Relaxed surfaces of Y2Ni3Ir (R-3m)

Miller indices refer to the conventional cell with roughly a = 5.0 Å, c = 12.8 Å. A slab's termination, or an adsorbate's site, needn't be the most stable one. Unless it was free, the lattice is the bulk crystal's, which may come from another functional.

A (10-11) slab (8 Ir, 24 Ni and 16 Y atoms), relaxed in PBEsol:
48
Lattice="5.0147 0 0 0 8.9773 0 0 0 31.7432" pbc="T T F"
Ni 2.507 6.035 7.849
Y 0 4.707 8.097
Y 2.507 8.769 8.178
Ir 2.507 4.437 9.682
Ir 0 8.974 9.729
Ni 1.249 2.198 9.765
Ni 3.766 2.198 9.765
Ni 1.249 6.725 9.774
Ni 3.766 6.725 9.774
Y 0 4.407 11.22
Y 2.507 8.954 11.265
Ni 2.507 2.95 11.759
Ni 0 7.451 11.773
Y 0 1.456 12.292
Y 2.507 5.939 12.251
Ir 2.507 1.405 13.83
Ni 1.255 3.651 13.807
Ni 3.76 3.651 13.807
Ir 0 5.894 13.807
Ni 1.255 8.135 13.826
Ni 3.759 8.135 13.826
Y 0 1.345 15.375
Y 2.507 5.844 15.355
Ni 0 4.344 15.861
Ni 2.507 8.835 15.882
Y 2.507 2.857 16.369
Y 0 7.335 16.388
Ni 1.252 0.551 17.936
Ni 3.762 0.551 17.936
Ir 0 2.796 17.913
Ni 1.252 5.044 17.917
Ni 3.763 5.044 17.917
Ir 2.507 7.285 17.936
Y 2.507 2.746 19.451
Y 0 7.24 19.492
Ni 0 1.252 19.984
Ni 2.507 5.728 19.97
Y 0 4.225 20.478
Y 2.507 8.772 20.524
Ni 1.259 2.004 21.978
Ni 3.756 2.004 21.978
Ir 2.507 4.205 22.014
Ni 1.258 6.454 21.969
Ni 3.756 6.454 21.969
Ir 0 8.742 22.061
Y 0 4.41 23.565
Y 2.507 8.472 23.647
Ni 0 7.144 23.895

A (10-11) slab (4 Ir, 12 Ni and 8 Y atoms), relaxed in PBEsol with the first 10 atoms held:
24
Lattice="5.0147 0 0 -2.5073 4.4886 0 0 0 31.235" pbc="T T F"
Y 0 1.453 12.269
Ir 2.507 1.401 13.816
Ni -1.254 3.645 13.816
Ni 1.254 3.645 13.816
Y 0 1.348 15.363
Ni 0 4.345 15.872
Y 2.507 2.854 16.38
Ni 1.254 0.557 17.927
Ni 3.761 0.557 17.927
Ir 0 2.801 17.927
Ni 0 1.506 7.858
Y 0 4.45 8.072
Ni 1.26 2.231 9.748
Ni 3.755 2.231 9.748
Ir 2.507 4.458 9.719
Y 0 4.443 11.236
Ni 2.507 2.953 11.771
Y 2.507 2.762 19.474
Ni 0 1.264 19.994
Y 0 4.277 20.465
Ni 1.256 2.017 21.992
Ni 3.759 2.017 21.992
Ir 2.507 4.232 22.04
Y 0 4.3 23.49

A (01-12) slab (8 Ir, 24 Ni and 16 Y atoms), relaxed in PBEsol:
48
Lattice="5.0147 0 0 0 10.2829 0 0 0 29.6553" pbc="T T F"
Ni 1.209 6.501 7.925
Ni 3.806 6.501 7.925
Y 0 4 8.376
Y 0 9.06 8.374
Ni 2.507 0.187 9.544
Ir 2.507 2.659 9.514
Ni 2.507 5.234 9.498
Ir 2.507 7.917 9.456
Y 0 1.446 10.352
Y 0 6.563 10.353
Ni 1.239 4.03 11.214
Ni 3.775 4.03 11.214
Ni 1.227 9.187 11.204
Ni 3.787 9.187 11.204
Y 2.507 6.655 12.145
Y 2.507 1.51 12.163
Ir 0 0.241 13.037
Ni 0 2.823 13.042
Ir 0 5.373 13.04
Ni 0 7.967 13.031
Y 2.507 4.125 13.916
Y 2.507 9.26 13.92
Ni 1.253 1.598 14.83
Ni 3.761 1.598 14.83
Ni 1.254 6.741 14.825
Ni 3.761 6.741 14.825
Y 0 4.213 15.739
Y 0 9.362 15.735
Ni 2.507 0.371 16.624
Ir 2.507 2.965 16.615
Ni 2.507 5.515 16.614
Ir 2.507 8.097 16.618
Y 0 1.684 17.51
Y 0 6.828 17.493
Ni 1.268 4.308 18.441
Ni 3.747 4.308 18.441
Ni 1.28 9.434 18.452
Ni 3.735 9.434 18.452
Y 2.507 1.775 19.302
Y 2.507 6.892 19.303
Ir 0 5.68 20.141
Ni 0 8.151 20.111
Ir 0 0.421 20.199
Ni 0 3.104 20.157
Y 2.507 4.338 21.279
Y 2.507 9.561 21.282
Ni 1.299 1.837 21.73
Ni 3.716 1.837 21.73

A (01-15) slab (10 Ir, 30 Ni and 20 Y atoms), relaxed in PBEsol:
60
Lattice="8.7595 0 0 -2.8708 9.6097 0 0 0 26.2924" pbc="T T F"
Ni 2.342 3.319 8.025
Y 6.903 2.125 8.339
Y 5.432 6.802 8.355
Y 3.785 1.048 8.705
Y 2.258 6.001 8.67
Ir 4.57 3.979 8.812
Ni 0.921 1.612 8.91
Ni 0.216 3.961 8.91
Ir 3.172 8.792 8.85
Ni -0.574 6.43 8.954
Ni -1.26 8.725 8.951
Ni 6.814 4.639 9.854
Ni 5.372 9.471 9.87
Y 2.531 3.378 10.677
Y 1.087 8.172 10.683
Ni 6.128 0.548 10.943
Ni 5.413 2.897 10.917
Ni 4.681 5.35 10.915
Ni 3.989 7.714 10.946
Ir 1.762 0.523 10.965
Ir 0.323 5.334 10.973
Y -0.453 2.482 11.218
Y -1.892 7.286 11.225
Ni 3.973 1.182 12.014
Ni 2.534 5.995 12.019
Y 6.916 4.683 12.873
Y 5.481 9.489 12.878
Ni 1.8 1.842 13.145
Ir 6.179 1.86 13.147
Ni 1.085 4.249 13.146
Ir 4.751 6.638 13.145
Ni 0.37 6.657 13.147
Ni -0.35 9.054 13.146
Y 4.014 3.816 13.42
Y 2.578 8.62 13.415
Ni -0.364 2.504 14.274
Ni -1.802 7.317 14.278
Y 4.062 1.213 15.067
Y 2.624 6.017 15.075
Ni 6.94 0.785 15.347
Ir 1.847 3.165 15.32
Ir 0.409 7.976 15.328
Ni 4.802 7.951 15.349
Ni 6.249 3.149 15.378
Ni 5.517 5.602 15.376
Y 1.083 0.327 15.609
Y -0.361 5.121 15.616
Ni 4.116 3.86 16.438
Ni 2.687 8.637 16.422
Ni 2.744 2.069 17.338
Ni 0.559 9.383 17.341
Ni 1.955 4.538 17.383
Ni 1.249 6.887 17.383
Ir 4.887 9.317 17.442
Ir 6.36 4.52 17.48
Y -0.088 2.498 17.622
Y -1.615 7.451 17.587
Y 5.498 1.697 17.937
Y 4.026 6.374 17.953
Ni -0.172 5.18 18.267

A (02-21) slab (10 Ir, 30 Ni and 20 Y atoms), relaxed in PBEsol:
60
Lattice="8.9773 0 0 2.8012 9.6303 0 0 0 26.0029" pbc="T T F"
Ir 8.97 0 7.971
Y 5.841 3.483 8.328
Y 7.175 8.404 8.3
Y 9.111 2.624 8.745
Ni 6.781 0.644 8.831
Ni 8.147 5.458 8.844
Y 10.446 7.36 8.758
Ni 2.243 0.63 8.886
Ni 2.996 3.111 8.937
Ni 3.67 5.397 8.936
Ni 4.353 7.891 8.889
Ir 4.507 1.292 9.736
Ir 5.922 6.125 9.745
Y 8.97 0.001 10.638
Y 1.435 4.809 10.613
Ni 6.725 1.998 10.832
Ni 7.415 4.331 10.82
Ni 8.131 6.818 10.815
Ni 8.801 9.157 10.829
Ni 2.248 1.961 10.913
Ni 3.653 6.766 10.911
Y 4.459 3.928 11.143
Y 5.834 8.747 11.123
Ir 8.971 2.625 11.891
Ir 10.365 7.42 11.885
Y 4.552 1.282 12.708
Y 5.952 6.107 12.73
Ni 1.544 0.857 13.001
Ni 2.241 3.275 12.991
Ni 6.734 3.259 13.004
Ni 2.945 5.672 13.001
Ni 3.649 8.069 13.012
Ni 8.132 8.084 12.999
Y 7.514 0.431 13.295
Y 8.914 5.237 13.273
Ir 4.501 3.924 14.118
Ir 5.895 8.718 14.112
Y 9.032 2.597 14.88
Y 10.408 7.415 14.86
Ni 2.236 4.578 15.092
Ni 3.641 9.382 15.09
Ni 6.066 2.186 15.173
Ni 6.735 4.525 15.188
Ni 7.451 7.012 15.182
Ni 8.142 9.345 15.171
Y 3.096 1.712 15.365
Y 4.455 6.534 15.389
Ir 7.558 0.421 16.267
Ir 8.945 5.218 16.258
Ni 0.845 1.083 17.117
Ni 1.536 3.452 17.114
Ni 2.219 5.946 17.067
Ni 2.893 8.232 17.066
Ni 5.284 1.069 17.172
Y 4.42 3.984 17.245
Ni 6.72 5.885 17.159
Y 5.756 8.719 17.258
Y 7.691 2.939 17.703
Y 9.026 7.861 17.675
Ir 3.095 1.713 18.032

A (0001) slab (4 Ir, 12 Ni and 8 Y atoms), relaxed in PBEsol with the first 12 atoms held:
24
Lattice="5.0147 0 0 -2.5073 4.3429 0 0 0 30.7193" pbc="T T F"
Ni 1.254 0.724 11.899
Ni 3.761 0.724 11.899
Ni 2.507 2.895 11.899
Y 0 2.895 13.475
Ir 0 0 14.023
Y 2.507 1.448 14.572
Ni 0 1.448 16.148
Ni -1.254 3.619 16.148
Ni 1.254 3.619 16.148
Y 2.507 1.448 17.723
Ir 0 2.895 18.272
Y 0 0 18.821
Ni -1.242 2.178 7.819
Ni 1.242 2.178 7.819
Ni 0 4.33 7.819
Y 0 0 8.938
Ir 2.507 1.448 9.832
Y 0 2.895 10.321
Ni -1.247 2.175 20.417
Ni 1.247 2.175 20.417
Ni 0 4.336 20.417
Y 0 0 21.899
Ir 2.507 1.448 22.521
Y 0 2.895 23.276

A (10-17) slab (14 Ir, 42 Ni and 28 Y atoms), relaxed in PBEsol:
84
Lattice="5.0147 0 0 0 21.976 0 0 0 27.0549" pbc="T T F"
Ni 2.507 2.688 7.836
Y 2.507 7.258 8.049
Y 0 18.303 7.993
Ir 2.507 10.014 8.647
Ir 0 21.036 8.608
Ni 1.262 4.598 8.746
Ni 3.753 4.598 8.746
Y 0 1.94 8.835
Ni 1.253 15.61 8.761
Ni 3.762 15.61 8.761
Y 2.507 12.872 8.868
Y 2.507 21.83 9.16
Y 0 10.737 9.267
Ni 2.507 17.534 9.393
Ni 0 6.485 9.483
Ir 0 13.84 10.029
Ir 2.507 2.912 10.192
Ni 1.236 19.458 10.236
Ni 3.779 19.458 10.236
Ni 1.275 8.413 10.304
Ni 3.74 8.413 10.304
Y 0 16.865 10.84
Y 2.507 5.852 10.914
Ni 0 21.478 11.026
Ni 2.507 10.428 11.06
Y 2.507 15.022 11.184
Y 0 4.043 11.276
Ni 1.252 12.426 11.733
Ni 3.763 12.426 11.733
Ni 1.255 1.467 11.79
Ni 3.76 1.467 11.79
Ir 2.507 18.005 11.855
Ir 0 7 11.959
Y 0 9.914 12.443
Y 2.507 20.943 12.381
Ni 0 14.44 12.594
Ni 2.507 3.464 12.706
Y 0 19.165 12.918
Y 2.507 8.155 13.006
Ir 0 0 13.527
Ir 2.507 10.988 13.527
Ni 1.257 16.486 13.475
Ni 3.758 16.486 13.475
Ni 1.257 5.49 13.58
Ni 3.758 5.49 13.58
Y 2.507 13.821 14.049
Y 0 2.811 14.137
Ni 2.507 18.512 14.349
Ni 0 7.536 14.461
Y 0 12.062 14.612
Y 2.507 1.033 14.674
Ir 0 14.977 15.096
Ir 2.507 3.971 15.2
Ni 1.252 9.55 15.322
Ni 3.763 9.55 15.322
Ni 1.255 20.509 15.265
Ni 3.76 20.509 15.265
Y 0 17.933 15.779
Y 2.507 6.954 15.871
Ni 0 0.498 16.029
Ni 2.507 11.548 15.995
Y 2.507 16.124 16.141
Y 0 5.111 16.215
Ni 1.236 2.518 16.819
Ni 3.779 2.518 16.819
Ni 1.275 13.563 16.75
Ni 3.74 13.563 16.75
Ir 2.507 19.064 16.863
Ir 0 8.136 17.026
Ni 0 15.491 17.572
Ni 2.507 4.442 17.662
Y 0 11.239 17.788
Y 2.507 0.146 17.895
Y 2.507 9.104 18.187
Y 0 20.036 18.22
Ni 1.253 6.366 18.294
Ni 3.762 6.366 18.294
Ni 1.262 17.378 18.309
Ni 3.753 17.378 18.309
Ir 0 0.94 18.447
Ir 2.507 11.962 18.408
Y 2.507 14.718 19.006
Y 0 3.673 19.062
Ni 2.507 19.288 19.219

A (11-23) slab (10 Ir, 30 Ni and 20 Y atoms), relaxed in PBEsol:
60
Lattice="8.6857 0 0 -2.8952 9.8669 0 0 0 26.0969" pbc="T T F"
Ni 5.8 3.085 8.012
Y 1.652 1.765 8.313
Y 0.136 6.56 8.344
Y 5.636 5.727 8.713
Y 7.181 0.729 8.789
Ni -0.768 3.731 8.804
Ni -2.166 8.687 8.831
Ir 4.344 1.278 8.886
Ni 3.623 3.739 8.909
Ir 2.827 6.247 8.927
Ni 2.123 8.645 8.947
Ni 1.437 4.343 9.813
Ni -0.026 9.303 9.827
Y 5.843 3.045 10.638
Y 4.362 7.944 10.615
Ir 0.035 2.483 10.809
Ir -1.432 7.41 10.8
Ni 0.735 0.072 10.871
Ni 5.076 0.095 10.94
Ni -0.713 5.004 10.865
Ni 3.617 5.021 10.941
Y 2.899 2.089 11.182
Y 1.424 7.031 11.196
Ni 7.255 0.71 11.932
Ni 5.795 5.655 11.93
Y 1.424 4.3 12.758
Y -0.024 9.242 12.78
Ni 0.727 1.359 13.05
Ir 4.343 3.823 13.048
Ni -0.727 6.286 13.047
Ni 3.619 6.295 13.041
Ir 2.895 8.756 13.048
Ni 5.067 1.351 13.056
Y 7.262 3.346 13.339
Y 5.815 8.271 13.317
Ni 2.891 1.991 14.167
Ni 1.43 6.936 14.165
Y 7.261 0.615 14.901
Y 5.787 5.557 14.915
Ni 0.713 2.641 15.232
Ni 5.069 2.625 15.156
Ni -0.735 7.573 15.226
Ni 3.609 7.551 15.157
Ir 1.432 0.236 15.297
Ir -0.035 5.163 15.288
Y 2.843 4.601 15.459
Y 1.428 9.569 15.482
Ni 7.249 3.303 16.284
Ni 5.816 8.209 16.27
Ir 5.858 1.399 17.169
Ni 5.063 3.907 17.187
Ir 4.341 6.368 17.211
Ni 3.667 8.868 17.15
Ni 0.768 3.915 17.293
Y 1.504 6.917 17.308
Ni -0.73 8.826 17.266
Y 3.05 1.919 17.384
Y -0.136 1.086 17.753
Y -1.652 5.881 17.783
Ni 2.885 4.561 18.085

A (21-31) slab (14 Ir, 42 Ni and 28 Y atoms), relaxed in PBEsol with the first 30 atoms held:
84
Lattice="5.1415 0 0 0.7512 22.1092 0 0 0 26.696" pbc="T T F"
Ir 2.696 4.064 11.72
Ni 5.267 4.064 11.72
Ni 1.598 9.591 11.72
Ni 3.072 15.119 11.72
Ir 5.642 15.119 11.72
Ni 4.545 20.646 11.72
Y 3.873 1.433 12.333
Y 1.678 12.488 12.333
Ni 4.044 6.096 12.534
Ni 1.849 17.151 12.534
Y 4.215 10.759 12.735
Y 2.02 21.814 12.735
Ni 1.348 2.601 13.348
Ni 2.821 8.128 13.348
Ir 5.392 8.128 13.348
Ni 4.294 13.655 13.348
Ir 3.197 19.183 13.348
Ni 5.767 19.183 13.348
Y 1.427 5.497 13.961
Y 4.374 16.552 13.961
Ni 1.598 10.16 14.162
Ni 4.545 21.215 14.162
Y 3.964 3.768 14.363
Y 1.769 14.823 14.363
Ni 2.571 1.137 14.976
Ir 5.141 1.137 14.976
Ni 4.044 6.665 14.976
Ir 2.946 12.192 14.976
Ni 5.517 12.192 14.976
Ni 1.849 17.719 14.976
Ni 4.006 5.045 7.897
Y 4.205 9.75 7.925
Y 2.034 20.831 7.938
Ir 5.303 7.107 8.628
Ni 1.376 1.556 8.668
Ni 2.755 7.047 8.653
Ni 4.292 12.63 8.678
Ni 5.727 18.129 8.721
Ir 3.135 18.182 8.692
Y 1.431 4.457 8.843
Y 4.343 15.491 8.989
Y 3.938 2.431 9.235
Y 1.706 13.352 9.231
Ni 1.566 9.038 9.328
Ni 4.529 20.116 9.34
Ni 0.374 11.021 10.125
Ir 2.964 11.01 10.103
Ni 1.842 16.497 10.061
Ir 0.773 22.088 10.097
Ni 3.338 22.104 10.126
Ni 4.032 5.505 10.151
Y 4.091 8.417 10.743
Y 1.91 19.49 10.75
Ni 1.345 2.063 10.948
Ni 4.285 13.102 10.958
Y 1.484 6.653 11.121
Y 4.446 17.726 11.136
Y 4.142 9.585 15.56
Y 1.963 20.657 15.575
Ni 1.351 3.138 15.748
Ni 4.303 14.209 15.738
Y 1.537 7.821 15.946
Y 4.498 18.893 15.953
Ni 4.556 21.806 16.545
Ir 2.674 5.223 16.599
Ni 5.25 5.207 16.57
Ni 1.605 10.814 16.635
Ni 3.073 16.29 16.571
Ir 5.625 16.301 16.593
Ni 4.06 7.195 17.356
Ni 1.881 18.273 17.368
Y 3.899 2.771 17.461
Y 1.741 13.959 17.465
Y 4.246 11.82 17.707
Y 1.265 0.744 17.853
Ni 1.32 3.645 18.028
Ir 0.313 9.128 18.004
Ni 2.862 9.182 17.975
Ni 4.296 14.681 18.018
Ni 0.692 20.264 18.043
Ir 3.286 20.204 18.068
Ni 3.831 0.156 18.799
Y 1.413 6.48 18.758
Y 4.384 17.56 18.771

A (20-25) slab (14 Ir, 42 Ni and 28 Y atoms), relaxed in PBEsol with the first 30 atoms held:
84
Lattice="10.0294 0 0 -2.5073 11.1624 0 0 0 26.8713" pbc="T T F"
Ni 1.254 0.729 11.783
Ni 3.761 0.729 11.783
Ni 6.268 0.729 11.783
Ni 8.776 0.729 11.783
Ni 0 6.311 11.783
Ni 5.015 6.311 11.783
Y 0 3.337 12.414
Y 5.015 3.337 12.414
Ir 2.507 9.805 12.609
Ir 7.522 9.805 12.609
Y 2.507 5.111 12.804
Y 7.522 5.111 12.804
Ni 2.507 2.138 13.436
Ni 7.522 2.138 13.436
Ni -1.254 7.719 13.436
Ni 1.254 7.719 13.436
Ni 3.761 7.719 13.436
Ni 6.268 7.719 13.436
Y 0 10.326 14.067
Y 5.015 10.326 14.067
Ir 0 5.632 14.262
Ir 5.015 5.632 14.262
Y 0 0.938 14.457
Y 5.015 0.938 14.457
Ni 1.254 3.546 15.089
Ni 3.761 3.546 15.089
Ni 6.268 3.546 15.089
Ni 8.776 3.546 15.089
Ni 2.507 9.127 15.089
Ni 7.522 9.127 15.089
Ir 7.522 11.138 7.926
Y 2.506 6.133 7.967
Y 7.521 6.188 7.959
Ni 2.518 3.426 8.64
Ni 7.511 3.435 8.636
Ni -1.273 8.994 8.692
Ni 6.288 8.997 8.693
Ni 1.3 8.937 8.756
Ni 3.713 8.942 8.757
Y 2.534 0.416 8.871
Y 7.496 0.42 8.878
Y 0 2.475 9.225
Y 5.015 2.663 9.281
Ir -0.015 6.933 9.328
Ir 5.028 6.941 9.323
Ni 2.506 10.56 10.122
Ni 1.264 4.914 10.187
Ni 3.738 4.928 10.193
Ni 6.291 4.927 10.194
Ni 8.763 4.915 10.188
Ni 7.525 10.504 10.222
Y 2.506 7.502 10.795
Y 7.523 7.533 10.777
Ir 2.507 2.758 10.959
Ir 7.523 2.763 10.957
Y 0.008 9.332 11.166
Y 5.007 9.33 11.167
Y 2.499 6.105 15.705
Y 7.53 6.107 15.705
Ir 2.508 1.517 15.912
Ir 7.521 1.512 15.914
Y 0.001 7.936 16.076
Y 5.014 7.904 16.094
Ni 5.012 4.934 16.649
Ni 0.001 4.878 16.749
Ni -1.23 10.51 16.678
Ni 1.244 10.524 16.684
Ni 3.774 10.523 16.684
Ni 6.246 10.51 16.678
Ir 2.522 8.504 17.543
Ir 7.508 8.497 17.548
Y -0.001 1.612 17.591
Y 5.015 1.8 17.647
Y 2.481 3.859 18.001
Y 7.548 3.855 17.993
Ni -1.206 6.496 18.115
Ni 1.207 6.5 18.115
Ni 2.497 0.849 18.231
Ni 7.533 0.84 18.235
Ni 3.78 6.444 18.179
Ni 6.248 6.44 18.178
Ir 5.015 4.3 18.945
Y 5.016 9.249 18.913
Y 0.001 9.305 18.905

A (11-26) slab (14 Ir, 42 Ni and 28 Y atoms), relaxed in PBEsol with the first 32 atoms held:
84
Lattice="8.6857 0 0 -2.8952 13.1452 0 0 0 26.6459" pbc="T T F"
Y 7.238 3.347 11.284
Y 1.448 9.92 11.284
Ir 1.448 2.992 11.702
Ni 7.238 6.279 11.702
Ir 4.343 9.565 11.702
Ni 1.448 12.851 11.702
Y 4.343 2.638 12.121
Y -1.448 9.21 12.121
Ni 2.171 0.663 12.513
Ni 6.514 0.663 12.513
Ni 0.724 7.235 12.513
Ni 5.067 7.235 12.513
Y 2.895 5.26 12.904
Y 5.79 11.833 12.904
Ni 0 1.619 13.323
Ir 5.79 4.906 13.323
Ni 2.895 8.192 13.323
Ir 0 11.478 13.323
Y 0 4.551 13.741
Y 2.895 11.124 13.741
Ni 2.171 2.576 14.133
Ni 6.514 2.576 14.133
Ni 0.724 9.148 14.133
Ni 5.067 9.148 14.133
Y 4.343 0.601 14.525
Y -1.448 7.173 14.525
Ir 7.238 0.246 14.944
Ni 4.343 3.532 14.944
Ir 1.448 6.819 14.944
Ni -1.448 10.105 14.944
Y 4.343 6.464 15.362
Y -1.448 13.037 15.362
Ni -0.442 7.882 7.825
Ni 0.574 1.465 8
Y 1.66 5.775 8.074
Y 4.54 12.373 8.094
Ni 7.26 2.417 8.737
Y 7.139 5.331 8.7
Ir 4.378 5.833 8.68
Ni 1.522 8.975 8.715
Y 1.283 11.842 8.713
Ir -1.436 12.403 8.66
Y 5.761 8.324 9.185
Y 2.963 1.727 9.313
Ni 0.663 3.477 9.306
Ni -0.678 9.972 9.336
Ni 3.519 10.073 9.362
Ni 5.148 3.459 9.451
Ir 5.74 0.986 9.984
Ir 0.01 7.56 10.101
Ni 5.811 10.941 10.133
Ni 2.924 4.379 10.161
Y 0.062 0.74 10.545
Y 2.985 7.319 10.532
Ni 0.726 5.323 10.88
Ni -0.694 11.897 10.943
Ni 3.619 11.92 10.874
Ni 5.092 5.337 10.97
Ni 6.489 4.474 15.676
Ni 0.694 11.06 15.703
Ni 2.169 4.488 15.766
Ni 5.067 11.037 15.771
Y -0.09 2.492 16.114
Y 2.833 9.071 16.101
Ir 2.885 2.251 16.545
Ni -0.028 5.432 16.485
Ni 2.874 12.015 16.513
Ir 5.841 8.826 16.662
Ni 6.433 6.352 17.195
Ni 2.232 6.334 17.34
Y -0.068 8.084 17.333
Ni 5.167 12.883 17.284
Ni 0.678 12.984 17.31
Y 5.819 1.487 17.461
Ni 1.374 0.836 17.931
Y 4.442 4.48 17.946
Ni 4.321 7.394 17.909
Y -1.283 11.114 17.933
Ir 7.203 3.978 17.965
Ir 1.436 10.553 17.986
Y 1.235 4.036 18.571
Ni 2.321 8.346 18.646
Y 4.145 10.583 18.552
Ni 3.337 1.929 18.821
